Relaxed point defects in TlK9Te5Hg5 (P42/m)

Each is one defect in a periodic cell, named by the atoms that it adds and removes. Nearby atoms may have rearranged, and its site needn't be the most stable one. Unless it was free, the lattice is the bulk crystal's, which may come from another functional.

One Te vacancy (Hg20K36Te19Tl4), relaxed in r2SCAN+rVV10:
79
Lattice="0 12.9046 -8.1943 12.9046 -12.9046 0 0 -25.8092 0" pbc="T T T"
K 7.772 -15.48 -6.217
K 5.111 -10.339 -6.188
K 1.28 -9.052 -6.151
K 7.792 -2.57 -6.199
Tl 0.01 -0.036 -6.159
K 5.129 2.569 -6.192
Tl 12.886 -25.778 -6.1
K 9.057 -24.527 -6.137
K 10.334 -20.707 -6.092
K 6.446 -19.368 -6.147
K 2.573 -18.008 -6.069
K 11.624 -16.773 -6.141
K 3.839 -14.202 -6.146
K 9.021 -11.651 -6.136
K 10.321 -7.726 -6.056
K 6.451 -6.444 -6.144
K 2.561 -5.096 -6.107
K 11.63 -3.854 -6.13
K 3.871 -1.273 -6.14
K 1.315 3.863 -6.128
Hg 11.744 -10.596 -4.222
Te 10.322 -27.093 -4.079
Te 7.704 -21.967 -4.076
Hg 3.873 -20.651 -4.081
Hg 9.01 -18.032 -4.126
Te 5.22 -16.75 -4.089
Hg 1.148 -15.187 -4.092
Te 10.322 -14.189 -4.115
Hg 6.454 -12.924 -4.098
Te 2.561 -11.614 -4.092
Te 7.704 -9.062 -4.118
Hg 3.873 -7.746 -4.113
Te 0.008 -6.468 -4.103
Hg 9.01 -5.127 -4.068
Te 5.22 -3.846 -4.105
Hg 1.148 -2.282 -4.103
Hg 6.454 -0.019 -4.097
Te 2.561 1.29 -4.102
Te 0.008 6.437 -4.092
Hg 11.744 -23.501 -3.972
K 11.624 -29.677 -2.053
K 9.021 -24.555 -2.058
K 10.321 -20.631 -2.139
K 6.451 -19.349 -2.051
K 2.561 -18 -2.087
K 11.63 -16.759 -2.064
K 3.871 -14.178 -2.054
Tl 12.886 -12.873 -2.095
K 9.057 -11.622 -2.057
K 1.315 -9.042 -2.066
K 10.334 -7.803 -2.102
K 2.573 -5.104 -2.125
K 7.772 -28.385 -1.977
K 5.111 -23.243 -2.006
K 1.28 -21.957 -2.043
K 7.792 -15.475 -1.995
Tl 0.01 -12.941 -2.036
K 5.129 -10.336 -2.002
K 6.446 -6.463 -2.048
K 3.839 -1.297 -2.048
Te 11.624 -36.155 0
Hg 12.88 -32.28 0
Te 9.061 -31.04 0
Hg 5.122 -29.702 0
Hg 10.597 -26.944 0
Te 6.442 -25.795 0
Hg 2.328 -24.659 0
Hg 7.811 -21.95 0
Te 3.87 -20.595 0
Te 9.062 -18.126 0
Hg 5.15 -16.77 0
Te 1.257 -15.386 0
Hg 10.581 -14.088 0
Te 6.471 -12.901 0
Hg 2.284 -11.714 0
Hg 7.763 -9.038 0
Te 3.83 -7.696 0
Hg 0.028 -6.474 0
Te 1.27 -2.613 0
